Relaxed structures from a DFT study of an O vacancy near the interface of amorphous Al2O3 on amorphous SiO2

They can include metastable forms and reference structures, such as a clean host or a free molecule. Learned potentials proposed many of the starting structures, and made any amorphous part.

A periodic cell (Al52O147Si35), relaxed in r2SCAN:
234
Lattice="11 0 0 0 11 0 0 0 24.3453" pbc="T T T"
O 2.998 6.252 0.14
Al 2.565 2.966 0.232
Si 7.165 7.338 0.157
Al 2.35 8.122 0.183
Al 5.234 0.967 0.278
Si 8.97 5.079 0.371
O 4.171 8.632 0.417
O 1.178 1.938 0.545
Al 6.026 4.656 0.567
Al 0.891 0.153 0.783
O 4.016 2.14 0.81
Al 10.637 2.792 0.919
O 1.974 9.779 0.87
Al 9.987 7.762 0.978
O 7.718 4.323 1.141
O 6.138 6.436 1.103
O 9.472 1.594 1.208
O 8.121 8.239 1.156
O 9.738 6.022 1.507
O 2.697 4.066 1.667
O 5.247 0.045 1.808
O 1.749 7.516 1.767
Al 2.462 5.893 1.923
Al 4.456 9.483 1.969
O 5.486 4.088 2.139
O 0.037 3.627 2.448
O 10.486 8.576 2.427
Al 4.032 3.155 2.471
O 0.624 10.868 2.544
Al 8.572 1.257 2.589
Al 1.36 9.123 2.593
O 5.798 8.454 2.711
Al 7.516 9.085 2.685
Al 5.495 6.656 2.805
O 7.583 10.818 2.773
Al 7.192 4.079 2.991
Al 10.371 5.214 2.983
O 3.792 6.338 3.104
O 7.16 2.253 3.158
O 3.218 9.684 3.178
Al 5.969 0.857 3.274
O 1.358 5.451 3.447
O 4.488 1.914 3.676
O 8.826 4.381 3.675
Al 1.265 3.612 3.777
O 6.462 5.642 3.906
Al 0.366 0.743 3.977
O 9.695 1.377 3.968
O 8.355 8.414 4.036
O 1.673 1.901 4.089
O 10.082 6.375 4.235
Al 10.215 8.098 4.185
O 3.034 3.886 4.269
O 0.989 8.59 4.364
Al 2.95 5.702 4.641
Al 3.886 10.218 4.707
O 5.587 10.754 4.661
Al 3.289 2.209 5.043
Al 9.483 2.454 5.333
O 0.006 3.461 5.285
Al 9.098 5.301 5.296
O 0.284 10.835 5.51
O 3.534 8.764 5.643
O 3.07 0.455 5.667
O 4.35 5.679 5.736
Al 6.175 5.978 5.713
Al 7.889 8.257 5.756
Al 1.815 8.32 5.87
O 7.973 6.444 6.013
O 8.47 3.702 6.055
O 1.962 6.584 6.078
O 6.064 7.766 6.082
O 9.852 8.394 6.124
O 7.99 10.074 6.103
Al 6.507 0.035 6.216
Al 9.712 10.452 6.427
O 6.594 1.694 6.538
Al 1.633 0.113 6.63
O 10.304 5.55 6.645
O 9.591 1.314 6.664
O 3.539 2.945 6.688
O 6.099 4.604 6.943
Al 4.706 8.517 6.911
Al 10.992 4.014 6.984
Al 7.147 3.2 7.099
Al 4.332 4.567 7.214
O 5.592 10.001 7.25
O 1.672 9.466 7.352
O 1.573 4.265 7.632
Al 9.831 6.973 7.567
O 1.296 1.466 7.689
Al 1.865 5.992 7.795
Al 2.525 2.825 8.247
O 10.087 10.549 8.169
Al 10.531 1.361 8.304
O 10.16 3.171 8.324
O 3.566 5.913 8.296
O 0.464 6.972 8.437
O 8.767 8.163 8.485
O 3.995 8.771 8.549
O 8.737 5.736 8.714
O 7.372 3.334 8.908
O 4.251 3.652 8.95
Al 2.408 9.371 9.02
Al 5.686 9.636 8.997
Al 8.91 9.755 9.203
Al 8.993 4.088 9.307
O 7.296 10.43 9.304
Al 7.761 7.033 9.387
O 6.227 7.942 9.599
O 5.024 0.145 9.709
Al 5.839 3.677 9.8
O 1.928 2.739 9.93
O 2.396 10.859 9.965
Al 3.718 5.354 10.104
O 1.762 5.457 10.144
O 10.817 1.079 10.152
Al 0.671 6.873 10.218
O 1.883 8.203 10.316
O 5.621 5.315 10.365
Al 6.642 0.677 10.504
Al 1.565 1.252 10.812
O 9.508 9.898 10.809
O 8.274 1.255 10.904
O 9.782 4.176 10.86
O 5.904 2.434 11.076
O 7.783 6.766 11.118
O 3.998 6.875 11.118
Al 4.001 10.836 11.11
Si 9.636 0.447 11.177
Al 5.859 6.99 11.203
O 10.316 7.268 11.166
Al 1.518 3.976 11.269
Si 2.919 7.981 11.634
O 3.319 4.168 11.673
O 3.678 9.325 11.874
O 5.791 10.938 11.929
O 3.05 0.97 12.082
Si 9.053 7.091 12.137
O 0.932 2.389 12.185
O 7.583 4.004 12.191
Si 9.166 4.304 12.357
Si 6.426 2.99 12.575
O 0.894 4.982 12.59
O 10.181 0.634 12.687
O 1.992 7.391 12.801
O 6.017 7.786 12.769
O 9.255 5.761 13.028
O 8.58 8.254 13.15
Si 10.77 2.02 13.3
O 5.308 3.9 13.313
Si 3.7 4.048 13.271
O 9.709 3.204 13.376
Si 6.087 0.266 13.489
O 6.846 1.716 13.484
Si 1.618 5.994 13.588
Si 3.228 1.118 13.718
Si 7.077 8.429 13.795
O 3.115 2.708 13.995
O 3.056 5.32 14.046
O 6.902 10.04 14.101
O 4.65 0.512 14.182
O 2.132 0.248 14.511
O 0.123 1.754 14.841
O 0.654 6.383 14.81
O 6.992 7.751 15.262
Si 1.043 0.692 15.634
Si 10.938 6.557 16.239
O 0.242 10.439 16.221
O 10.313 8.047 16.411
O 9.748 5.484 16.517
O 1.782 1.453 16.826
Si 6.786 7.864 16.859
O 5.311 7.301 17.235
O 6.986 9.444 17.311
Si 10.622 9.38 17.279
O 1.071 6.346 17.358
O 8.047 1.221 17.624
O 7.724 6.765 17.589
O 1.56 3.822 17.835
Si 8.77 5.56 17.823
O 3.091 8.314 17.925
O 8.114 4.049 18.008
O 9.344 10.008 18.021
Si 7.86 10.617 18.084
Si 1.752 2.277 18.197
Si 4.144 7.144 18.313
Si 1.761 5.324 18.381
O 3.338 5.722 18.376
O 0.601 8.99 18.493
Si 7.896 2.546 18.624
O 3.161 2.045 18.962
Si 2.108 8.986 19.013
O 9.633 6.102 19.092
O 0.6 1.695 19.202
O 6.4 2.305 19.247
O 2.559 10.507 19.189
O 7.166 10.787 19.556
O 1.025 5.405 19.834
O 4.673 7.369 19.847
O 8.915 2.416 19.901
Si 3.196 0.762 19.955
Si 6.214 0.968 20.173
O 4.709 0.418 20.274
Si 10.543 5.794 20.408
O 2.261 8.127 20.387
Si 0.608 1.288 20.79
O 10.689 0.005 21.126
O 9.672 4.648 21.124
Si 3.61 7.528 21.075
O 2.182 1.072 21.205
Si 9.463 3.092 21.282
O 10.922 2.477 21.644
O 10.705 6.842 21.599
O 6.518 1.347 21.684
O 3.432 6.135 21.863
O 4.182 8.627 22.116
O 9.76 8.977 22.406
O 8.419 2.869 22.499
Si 9.978 10.562 22.539
O 8.536 0.249 22.813
Si 7.571 1.537 22.877
Si 10.813 7.818 22.91
O 1.391 8.117 23.09
O 2.598 3.961 23.191
Si 3.516 5.281 23.236
Si 4.988 9.121 23.39
O 5.05 4.803 23.542
O 6.406 8.297 23.483
O 5.063 10.695 23.467
O 8.121 6.188 23.819
O 10.908 10.847 23.788
O 6.716 1.789 24.23
O 10.095 4.095 24.214

A periodic cell (Al52O147Si35, charge +1, net moment 1 μB), relaxed in r2SCAN:
234
Lattice="11 0 0 0 11 0 0 0 24.3453" pbc="T T T"
O 2.883 6.315 0.065
Al 2.542 2.983 0.236
Si 7.219 7.322 0.177
Al 5.165 0.966 0.28
Si 9.01 5.097 0.342
Al 2.26 8.058 0.285
Al 6.088 3.95 0.376
O 4.139 8.681 0.437
O 1.159 1.932 0.521
O 1.832 9.713 0.72
Al 0.836 0.155 0.77
O 3.966 2.119 0.798
Al 10.642 2.81 0.936
O 7.761 4.292 1.055
O 6.259 6.473 1.138
Al 10.025 7.781 1.079
O 8.232 8.29 1.12
O 9.451 1.634 1.222
O 9.8 6.036 1.488
O 2.742 4.102 1.633
O 5.314 0.058 1.788
O 1.856 7.531 1.907
Al 2.503 5.884 1.976
Al 4.549 9.469 1.995
O 5.549 3.942 2.063
Al 4.027 3.196 2.546
O 0.09 3.636 2.455
O 10.557 8.598 2.48
O 0.709 10.882 2.543
Al 8.614 1.259 2.634
Al 5.571 6.629 2.747
O 5.858 8.464 2.731
Al 1.404 9.136 2.654
Al 7.578 9.082 2.688
O 7.633 10.816 2.782
Al 7.209 4.093 2.95
Al 10.382 5.206 2.975
O 3.872 6.294 3.092
O 3.248 9.723 3.131
O 7.205 2.252 3.165
Al 6.007 0.867 3.289
O 1.425 5.438 3.487
O 8.847 4.407 3.625
O 4.511 1.882 3.674
Al 1.282 3.611 3.824
O 6.463 5.581 3.883
Al 0.419 0.734 3.997
O 9.757 1.377 3.979
O 8.41 8.393 4.03
O 1.708 1.906 4.112
O 3.11 3.861 4.219
O 10.144 6.363 4.234
Al 10.267 8.088 4.242
O 1.039 8.602 4.407
Al 3.006 5.696 4.648
O 5.619 10.737 4.65
Al 3.915 10.212 4.697
Al 3.333 2.183 5.054
O 0.035 3.457 5.297
Al 9.133 5.283 5.285
Al 9.527 2.423 5.367
O 0.314 10.829 5.521
O 3.58 8.75 5.623
O 3.096 0.436 5.666
O 4.385 5.656 5.741
Al 6.205 5.95 5.694
Al 7.913 8.234 5.749
Al 1.87 8.303 5.904
O 8.499 3.684 6.024
O 7.994 6.42 5.971
O 2.009 6.568 6.099
O 6.096 7.746 6.069
O 9.886 8.375 6.133
O 8.027 10.054 6.089
Al 6.545 0.016 6.21
Al 9.743 10.429 6.446
O 6.633 1.681 6.505
Al 1.664 0.099 6.644
O 10.325 5.541 6.644
O 9.617 1.289 6.687
O 3.561 2.94 6.678
O 6.136 4.585 6.935
Al 4.748 8.505 6.904
Al 0.025 4.016 7.004
Al 7.181 3.182 7.087
Al 4.372 4.55 7.224
O 5.634 9.987 7.246
O 1.714 9.455 7.361
O 1.608 4.253 7.64
Al 9.871 6.956 7.589
O 1.328 1.454 7.696
Al 1.911 5.976 7.827
O 10.128 10.526 8.184
Al 10.567 1.345 8.324
Al 2.56 2.812 8.259
O 10.187 3.158 8.325
O 3.616 5.893 8.305
O 0.499 6.958 8.443
O 8.799 8.148 8.487
O 4.03 8.76 8.538
O 8.765 5.719 8.712
O 7.402 3.312 8.898
O 4.284 3.621 8.944
Al 2.452 9.367 9.03
Al 5.721 9.624 8.998
Al 8.944 9.738 9.218
Al 9.018 4.072 9.313
O 7.331 10.418 9.308
Al 7.789 7.018 9.387
O 6.258 7.927 9.594
O 5.058 0.134 9.71
Al 5.872 3.658 9.797
O 1.954 2.726 9.939
O 2.432 10.857 9.97
Al 3.755 5.34 10.115
O 1.799 5.449 10.132
O 10.847 1.067 10.165
Al 0.707 6.866 10.228
O 1.922 8.194 10.313
O 5.653 5.296 10.362
Al 6.674 0.667 10.508
Al 1.593 1.241 10.829
O 9.536 9.886 10.823
O 8.303 1.247 10.911
O 9.806 4.16 10.865
O 5.933 2.428 11.081
O 7.813 6.755 11.118
O 4.035 6.861 11.121
Al 4.036 10.836 11.118
Si 9.662 0.435 11.19
Al 5.894 6.978 11.201
O 10.346 7.261 11.164
Al 1.541 3.967 11.268
Si 2.962 7.974 11.629
O 3.34 4.158 11.68
O 3.725 9.315 11.862
O 5.814 10.945 11.936
O 3.062 0.943 12.108
Si 9.084 7.083 12.136
O 0.958 2.383 12.2
O 7.61 4 12.201
Si 9.194 4.295 12.365
Si 6.447 2.991 12.581
O 0.912 4.991 12.571
O 10.207 0.625 12.699
O 2.03 7.391 12.793
O 6.048 7.791 12.758
O 9.285 5.755 13.03
O 8.613 8.247 13.151
Si 10.794 2.011 13.312
O 5.327 3.901 13.317
Si 3.717 4.038 13.28
O 9.74 3.202 13.391
Si 6.113 0.269 13.495
O 6.864 1.721 13.497
Si 1.638 5.998 13.571
Si 3.251 1.102 13.743
Si 7.107 8.437 13.779
O 3.142 2.695 14.008
O 3.059 5.306 14.053
O 6.942 10.046 14.095
O 4.676 0.496 14.198
O 2.165 0.241 14.567
O 0.659 6.426 14.772
O 0.135 1.729 14.857
O 7.006 7.768 15.252
Si 1.052 0.678 15.665
Si 10.925 6.563 16.189
O 0.257 10.43 16.287
O 9.717 5.494 16.41
O 10.304 8.046 16.442
Si 6.781 7.879 16.838
O 1.76 1.45 16.876
O 5.299 7.324 17.207
O 1.056 6.313 17.308
O 6.984 9.449 17.329
Si 10.614 9.367 17.324
O 7.709 6.766 17.567
O 8.072 1.216 17.658
Si 8.727 5.527 17.699
O 1.478 3.807 17.89
O 8.036 4.035 17.858
O 3.062 8.28 17.95
O 9.336 9.993 18.082
Si 7.852 10.616 18.111
Si 1.663 2.26 18.244
Si 1.763 5.323 18.343
O 3.346 5.698 18.335
Si 4.146 7.125 18.287
Si 7.847 2.582 18.576
O 0.576 8.944 18.558
O 9.614 5.956 18.991
Si 2.098 8.961 19.04
O 3.043 2.06 19.071
O 0.488 1.645 19.221
O 6.338 2.316 19.168
O 2.542 10.486 19.187
O 7.105 10.819 19.568
O 1.062 5.493 19.812
O 4.703 7.351 19.822
O 8.839 2.625 19.891
Si 3.101 0.742 20.006
Si 6.132 1.01 20.127
O 4.634 0.457 20.324
Si 10.553 5.851 20.29
O 2.306 8.136 20.444
Si 0.466 1.258 20.812
Si 3.685 7.521 21.07
O 10.45 0.045 21.195
O 2.026 0.961 21.238
O 9.802 4.782 21.228
Si 9.44 3.238 21.274
O 10.628 7.13 21.269
O 6.448 1.493 21.621
O 10.83 2.491 21.646
O 3.489 6.137 21.874
O 4.179 8.624 22.156
Si 10.854 8.185 22.447
O 8.335 3.058 22.47
O 9.466 9.059 22.537
Si 9.751 10.667 22.637
Si 7.454 1.752 22.813
O 8.355 0.433 22.965
O 2.608 3.971 23.186
Si 3.543 5.278 23.252
Si 5.018 9.111 23.428
O 6.427 8.291 23.514
O 5.172 10.698 23.462
O 5.05 4.791 23.636
O 8.292 6.289 23.802
O 10.751 10.871 23.837
O 0.155 7.68 24.017
O 6.474 2.16 24.124
O 10.145 4.106 24.206

A periodic cell (Al52O147Si35), relaxed in r2SCAN:
234
Lattice="11 0 0 0 11 0 0 0 24.3453" pbc="T T T"
O 3.013 6.275 0.091
Al 2.21 8.107 0.062
Al 5.204 0.946 0.245
Al 2.575 3.008 0.226
Si 7.107 7.243 0.19
Al 6.072 3.829 0.395
Si 8.938 5.062 0.394
O 4.094 8.741 0.353
O 1.212 1.993 0.648
O 4.048 2.169 0.721
Al 0.837 0.213 0.775
O 1.765 9.737 0.765
Al 10.641 2.807 0.965
O 7.721 4.198 1.113
O 9.47 1.593 1.235
O 6.126 6.442 1.16
Al 9.838 7.667 1.173
O 8.09 8.23 1.155
O 2.723 4.097 1.652
O 9.546 5.958 1.662
O 1.791 7.533 1.749
O 5.257 0.046 1.769
Al 2.489 5.919 1.898
Al 4.463 9.461 1.945
O 5.524 3.924 2.095
O 0.025 3.616 2.509
O 10.47 8.564 2.481
O 0.614 10.877 2.541
Al 8.583 1.229 2.626
Al 4 3.214 2.569
Al 1.328 9.112 2.554
O 5.762 8.466 2.742
Al 7.484 9.059 2.693
Al 5.501 6.63 2.768
O 7.582 10.794 2.762
Al 7.172 4.07 2.967
Al 10.304 5.156 3.046
O 3.804 6.318 3.102
O 3.191 9.725 3.111
O 7.169 2.218 3.17
Al 5.96 0.848 3.262
O 1.386 5.445 3.482
O 4.457 1.864 3.665
Al 1.262 3.618 3.814
O 8.793 4.315 3.751
O 6.426 5.589 3.898
Al 0.371 0.732 3.993
O 9.7 1.362 3.995
O 8.341 8.383 4.037
O 1.661 1.906 4.132
O 3.083 3.859 4.228
Al 10.219 8.073 4.234
O 10.075 6.344 4.279
O 0.993 8.582 4.362
Al 2.947 5.706 4.622
O 5.58 10.742 4.646
Al 3.869 10.219 4.658
Al 3.289 2.178 5.053
Al 9.473 2.469 5.336
O 0.002 3.475 5.305
Al 9.08 5.286 5.35
O 0.284 10.818 5.52
O 3.535 8.768 5.607
O 3.068 0.434 5.666
O 4.329 5.662 5.739
Al 6.153 5.96 5.698
Al 7.87 8.242 5.753
Al 1.823 8.32 5.862
O 7.944 6.431 6.021
O 8.494 3.699 6.135
O 1.963 6.588 6.083
O 6.046 7.757 6.063
O 9.844 8.377 6.136
O 7.989 10.067 6.09
Al 6.504 0.03 6.196
Al 9.704 10.461 6.429
O 6.593 1.689 6.524
Al 1.632 0.103 6.635
O 9.597 1.316 6.667
O 3.522 2.939 6.683
O 10.301 5.553 6.68
O 6.087 4.588 6.938
Al 4.702 8.53 6.885
Al 10.979 4.011 7.011
Al 7.135 3.188 7.115
Al 4.323 4.558 7.216
O 5.603 9.998 7.243
O 1.68 9.456 7.351
O 1.568 4.264 7.642
Al 9.844 6.982 7.592
O 1.298 1.456 7.696
Al 1.867 5.992 7.789
O 10.085 10.544 8.172
Al 10.532 1.355 8.311
Al 2.519 2.821 8.252
O 3.563 5.903 8.304
O 10.166 3.16 8.354
O 0.477 6.977 8.449
O 8.771 8.158 8.501
O 4.002 8.767 8.532
O 8.733 5.727 8.73
O 7.364 3.323 8.92
O 4.249 3.639 8.949
Al 2.418 9.366 9.015
Al 5.693 9.628 8.99
Al 8.915 9.752 9.213
Al 8.988 4.079 9.321
O 7.302 10.425 9.304
Al 7.759 7.026 9.394
O 6.23 7.94 9.611
O 5.032 0.141 9.703
Al 5.832 3.67 9.808
O 1.928 2.736 9.936
O 2.405 10.854 9.962
Al 3.719 5.354 10.11
O 10.825 1.068 10.16
O 1.769 5.454 10.163
Al 0.687 6.872 10.227
O 1.899 8.203 10.316
O 5.622 5.308 10.371
Al 6.649 0.673 10.501
Al 1.57 1.246 10.813
O 9.511 9.896 10.818
O 8.28 1.254 10.903
O 9.781 4.171 10.874
O 5.906 2.432 11.086
O 7.789 6.761 11.126
O 4.01 6.874 11.125
Al 4.01 10.835 11.103
Si 9.64 0.444 11.185
Al 5.869 6.985 11.216
O 10.328 7.264 11.167
Al 1.522 3.971 11.279
Si 2.934 7.983 11.633
O 3.325 4.161 11.681
O 3.693 9.327 11.875
O 5.799 10.937 11.926
O 3.06 0.972 12.074
Si 9.065 7.09 12.136
O 0.936 2.381 12.193
O 7.588 4.004 12.209
Si 9.171 4.304 12.372
Si 6.429 2.988 12.583
O 0.902 4.975 12.604
O 10.175 0.636 12.698
O 2.004 7.389 12.794
O 6.036 7.777 12.787
O 9.263 5.764 13.036
O 8.603 8.268 13.135
Si 10.774 2.018 13.309
O 5.312 3.894 13.324
Si 3.704 4.042 13.278
O 9.718 3.207 13.393
Si 6.092 0.264 13.485
O 6.849 1.713 13.49
Si 1.633 5.997 13.586
Si 3.232 1.111 13.71
Si 7.107 8.436 13.793
O 3.118 2.699 13.998
O 3.065 5.317 14.052
O 6.913 10.044 14.098
O 4.652 0.504 14.178
O 2.129 0.232 14.485
O 0.676 6.421 14.801
O 0.133 1.748 14.851
O 7.074 7.774 15.269
Si 1.065 0.685 15.627
Si 10.981 6.58 16.238
O 0.266 10.451 16.254
O 9.787 5.509 16.494
O 10.356 8.064 16.453
O 1.848 1.438 16.797
Si 6.86 7.904 16.861
O 5.384 7.324 17.204
O 1.129 6.351 17.34
Si 10.669 9.392 17.324
O 7.053 9.487 17.317
O 7.801 6.824 17.616
O 8.147 1.258 17.677
O 1.624 3.821 17.756
Si 8.818 5.585 17.803
O 8.118 4.095 17.949
O 3.147 8.287 17.904
O 9.399 10.018 18.087
Si 7.921 10.651 18.115
Si 1.782 2.281 18.154
Si 1.84 5.311 18.329
O 3.419 5.703 18.32
Si 4.219 7.129 18.276
O 0.67 8.998 18.523
Si 7.939 2.616 18.623
O 3.166 2.055 18.963
Si 2.192 8.969 19.006
O 0.6 1.715 19.136
O 9.713 6.056 19.075
O 6.432 2.348 19.212
O 2.671 10.485 19.157
O 7.175 10.832 19.565
O 1.121 5.359 19.79
O 4.773 7.344 19.804
Si 3.205 0.768 19.948
O 8.94 2.626 19.921
Si 6.229 1.029 20.155
O 4.723 0.507 20.329
Si 10.676 5.863 20.373
O 2.376 8.109 20.381
Si 0.574 1.337 20.732
O 10.537 0.138 21.056
Si 3.745 7.521 21.053
O 2.13 1.025 21.158
Si 9.546 3.25 21.302
O 9.814 4.814 21.258
O 10.958 7.077 21.368
O 6.575 1.464 21.649
O 10.996 2.586 21.578
O 3.607 6.148 21.884
O 4.251 8.687 22.054
O 8.498 2.945 22.519
O 9.997 9.085 22.534
Si 9.993 10.684 22.543
Si 0.211 7.95 22.739
Si 7.607 1.636 22.841
O 8.496 0.293 22.901
O 2.643 3.982 23.169
Si 3.62 5.264 23.257
Si 5.03 9.119 23.375
O 5.25 10.696 23.42
O 6.389 8.229 23.493
O 5.113 4.698 23.609
O 10.973 0.213 23.657
O 8.116 6.158 23.837
O 6.59 2.057 24.144
O 10.628 7.219 24.086
O 10.126 4.122 24.28

A periodic cell (Al52O147Si35), relaxed in r2SCAN:
234
Lattice="11 0 0 0 11 0 0 0 24.3453" pbc="T T T"
Al 5.424 1.013 0.105
Al 2.501 2.843 0.067
O 0.954 2.013 0.224
O 3.926 8.873 0.215
O 2.985 6.107 0.319
Si 7.036 7.472 0.264
O 4.145 2.187 0.434
Si 8.808 5.225 0.416
Al 5.912 4.866 0.594
O 2.166 10.536 0.577
Al 0.52 0.371 0.824
Al 10.498 2.891 0.789
O 7.572 4.388 1.119
O 9.663 1.41 1.207
O 5.989 6.585 1.189
Al 9.792 7.794 1.232
O 8.037 8.357 1.237
Al 3.656 10.156 1.516
O 1.796 8.12 1.56
O 5.091 0.192 1.695
O 2.57 3.522 1.733
O 9.45 6.085 1.662
Al 2.346 6.455 1.888
Al 4.148 2.922 2.137
O 5.365 4.139 2.081
O 10.855 3.563 2.379
Al 8.523 1.26 2.528
O 10.473 8.54 2.603
O 0.514 10.887 2.561
O 7.484 10.849 2.74
O 1.155 5.561 2.828
Al 7.384 9.106 2.84
Al 5.37 6.811 2.935
Al 1.199 9.228 2.852
O 7.077 2.281 2.999
Al 7.083 4.135 2.985
Al 10.286 5.179 2.962
O 5.786 8.478 2.99
Al 1.49 3.704 3.135
O 3.004 9.926 3.129
Al 5.91 0.864 3.216
O 3.611 6.539 3.202
O 4.396 1.989 3.608
O 8.711 4.42 3.671
O 1.603 2.03 3.912
O 6.309 5.626 3.923
Al 0.271 0.911 3.968
O 9.542 1.381 3.98
O 8.369 8.394 4.087
O 10.175 6.265 4.329
Al 10.175 7.999 4.335
O 2.729 4.107 4.385
O 0.958 8.563 4.492
Al 3.836 10.306 4.633
O 5.532 10.843 4.647
Al 3.005 5.785 4.767
Al 3.12 2.366 4.963
Al 9.11 5.192 5.336
Al 9.354 2.372 5.438
O 10.82 3.312 5.429
O 0.214 10.909 5.478
O 2.97 0.547 5.576
O 3.538 8.827 5.583
O 4.374 5.724 5.818
Al 6.192 5.952 5.755
Al 7.86 8.221 5.796
Al 1.854 8.349 5.949
O 7.976 6.396 5.99
O 8.329 3.664 6.054
O 1.965 6.609 6.117
O 7.948 10.046 6.101
Al 6.476 0.044 6.201
O 6.079 7.742 6.164
O 9.817 8.35 6.187
Al 9.668 10.425 6.455
Al 1.584 0.163 6.584
O 6.532 1.688 6.573
O 3.491 2.987 6.662
O 10.265 5.485 6.732
O 9.451 1.232 6.763
Al 4.699 8.551 6.871
Al 10.954 3.934 7.033
O 6.07 4.615 7.026
Al 7.073 3.183 7.155
O 5.572 10.019 7.249
Al 4.309 4.566 7.262
O 1.673 9.521 7.341
Al 9.79 6.919 7.62
O 1.249 1.464 7.703
O 1.523 4.25 7.683
Al 1.816 5.964 7.832
Al 2.496 2.82 8.243
O 10.109 10.475 8.195
Al 10.487 1.314 8.341
O 3.517 5.886 8.339
O 10.105 3.113 8.382
O 0.439 6.977 8.462
O 8.73 8.123 8.524
O 3.974 8.754 8.51
O 8.683 5.7 8.761
O 7.332 3.298 8.957
O 4.231 3.617 8.962
Al 2.406 9.385 9.009
Al 5.69 9.617 8.991
Al 8.914 9.714 9.236
Al 8.956 4.05 9.35
O 7.304 10.404 9.311
Al 7.712 7.004 9.423
O 5.034 0.123 9.712
O 6.195 7.936 9.651
Al 5.802 3.654 9.836
O 1.904 2.738 9.933
O 2.405 10.859 9.963
Al 3.692 5.352 10.135
O 10.815 1.035 10.182
O 1.734 5.463 10.184
Al 0.658 6.887 10.241
O 1.878 8.216 10.313
O 5.594 5.297 10.401
Al 6.651 0.651 10.51
Al 1.566 1.246 10.807
O 9.492 9.874 10.85
O 8.275 1.237 10.924
O 9.769 4.162 10.894
O 5.893 2.406 11.106
O 3.985 6.877 11.142
Al 4.007 10.827 11.103
Si 9.632 0.423 11.214
O 7.759 6.754 11.158
O 10.3 7.26 11.19
Al 1.495 3.964 11.277
Al 5.841 6.976 11.257
Si 2.906 7.989 11.636
O 3.306 4.154 11.679
O 3.664 9.332 11.893
O 5.804 10.903 11.937
O 3.083 1.002 12.043
O 0.927 2.37 12.191
O 7.577 3.981 12.23
Si 9.039 7.08 12.162
Si 9.159 4.293 12.391
Si 6.423 2.958 12.599
O 0.893 4.953 12.623
O 10.168 0.63 12.727
O 1.973 7.382 12.787
O 6.009 7.735 12.848
O 9.246 5.753 13.058
O 8.575 8.251 13.172
Si 10.776 2.018 13.318
O 5.299 3.864 13.332
Si 3.694 4.027 13.274
O 9.713 3.2 13.412
Si 6.079 0.235 13.499
O 6.844 1.682 13.507
Si 1.637 5.982 13.583
Si 3.225 1.108 13.678
Si 7.085 8.402 13.845
O 3.096 2.69 13.998
O 3.077 5.316 14.042
O 6.871 10.01 14.144
O 4.633 0.498 14.173
O 2.098 0.196 14.381
O 0.706 6.392 14.819
O 0.174 1.777 14.858
O 7.087 7.742 15.329
Si 1.076 0.641 15.56
O 0.216 10.423 16.131
Si 0.052 6.522 16.271
O 10.446 8.007 16.5
O 9.855 5.467 16.552
O 1.941 1.277 16.747
Si 6.92 7.848 16.929
O 5.474 7.215 17.311
Si 10.732 9.39 17.276
O 1.204 6.234 17.355
O 7.098 9.436 17.382
O 8.214 1.211 17.643
O 1.672 3.657 17.719
O 7.904 6.8 17.68
Si 8.928 5.569 17.886
O 3.185 8.123 17.891
O 8.271 4.063 18.047
Si 1.909 2.12 18.105
O 9.471 9.976 18.077
Si 8 10.613 18.122
Si 1.902 5.145 18.301
O 3.485 5.531 18.282
Si 4.251 6.973 18.305
O 0.805 9.135 18.44
Si 8.087 2.551 18.631
O 3.326 1.959 18.876
Si 2.298 8.947 18.947
O 0.796 1.467 19.118
O 2.974 10.383 19.111
O 9.837 6.066 19.151
O 6.591 2.339 19.25
O 7.348 10.819 19.608
O 1.192 5.157 19.766
Si 3.431 0.699 19.895
O 9.13 2.417 19.892
O 4.697 7.171 19.868
Si 6.423 1.028 20.204
O 4.927 0.5 20.347
Si 10.785 5.67 20.422
O 2.324 8.125 20.355
Si 0.844 1.272 20.745
O 2.394 0.95 21.136
Si 3.659 7.514 21.066
O 9.798 4.637 21.202
O 10.855 0.15 21.328
Si 9.76 3.046 21.261
O 0.324 2.64 21.407
O 0.244 6.676 21.584
O 6.781 1.487 21.687
O 4.274 8.723 21.945
O 3.333 6.272 22.02
O 10.112 8.843 22.031
Si 10.071 10.367 22.518
O 8.972 2.485 22.562
Si 0.221 7.839 22.713
O 8.56 10.905 22.729
Si 7.851 1.352 22.866
O 2.564 3.992 23.161
Si 3.464 5.312 23.325
Si 4.938 9.229 23.298
O 5.115 10.797 23.292
O 5.032 4.891 23.503
O 6.318 8.41 23.558
O 7.941 6.316 23.882
O 10.775 10.378 23.97
O 10.521 7.368 24.104
O 7.045 1.59 24.248
O 9.909 4.244 24.216
Al 2.037 8.806 24.229
